Relaxed surfaces of BaBiNO5 (Cm)

Miller indices refer to the conventional cell with roughly a = 5.9 Å, b = 15.7 Å, c = 6.2 Å, beta = 90.3°. A slab's termination, or an adsorbate's site, needn't be the most stable one. Unless it was free, the lattice is the bulk crystal's, which may come from another functional.

A (041) slab (8 Ba, 8 Bi, 8 N and 40 O atoms), relaxed in r2SCAN with the first 24 atoms held:
64
Lattice="5.7413 0 0 -2.7362 14.2778 0 0 0 28.9956" pbc="T T F"
Ba 2.981 8.003 12.321
O 1.495 5.805 12.679
O 4.366 5.78 12.717
O 3.188 0.779 12.767
Bi 2.91 4.135 12.803
O 2.611 11.505 13.075
O -1.099 13.589 13.121
N -0.056 14.175 13.497
Bi 0.107 10.252 14.393
O 0.475 1.444 14.491
O -0.327 3.456 14.49
O -1.351 8.596 14.491
O 1.52 8.589 14.503
O 0.452 13.878 14.603
Ba 0.111 6.368 14.866
N -0.061 2.406 15.109
Ba 3.049 13.056 15.567
O 1.562 10.858 15.925
O 3.255 5.832 16.014
Bi 2.978 9.188 16.05
O -1.308 10.833 15.964
O -0.327 2.28 16.321
O 1.704 4.364 16.367
N 2.748 4.951 16.744
O 2.742 5.637 7.767
Bi 5.655 0.061 7.876
O 1.443 12.765 8.097
O 2.525 7.737 8.289
O -1.514 12.704 8.253
N 2.682 6.549 8.626
Ba 2.822 10.635 8.684
O -0.072 10.017 8.991
Ba 2.895 3.067 9.187
O 1.453 0.9 9.264
O 4.317 0.846 9.39
Bi 0.049 13.441 9.571
O 2.77 6.238 9.851
N 0.085 9.277 9.998
O -0.765 8.424 10.294
O 1.124 9.423 10.69
O 1.44 3.523 11.243
O 4.337 3.536 11.235
Bi 0.039 5.224 11.177
O 2.611 12.586 11.181
O 3.646 10.688 11.352
Ba 0.044 1.283 11.637
N 2.953 11.606 11.891
Bi 2.899 1.116 17.587
O 0.515 6.426 17.583
O -1.294 13.711 17.712
O 1.559 13.699 17.739
O 3.251 4.656 17.843
O -0.167 8.445 18
Ba 0.121 11.428 18.207
N -0.022 7.269 18.387
O 2.98 10.809 18.615
Ba 0.098 3.853 18.785
O 1.454 1.769 19.042
O 4.386 1.797 19.004
Bi 0.017 0.137 19.236
O -0.378 6.877 19.5
N 2.981 11.104 19.861
O -1.674 11.302 20.432
O 1.895 11.232 20.451
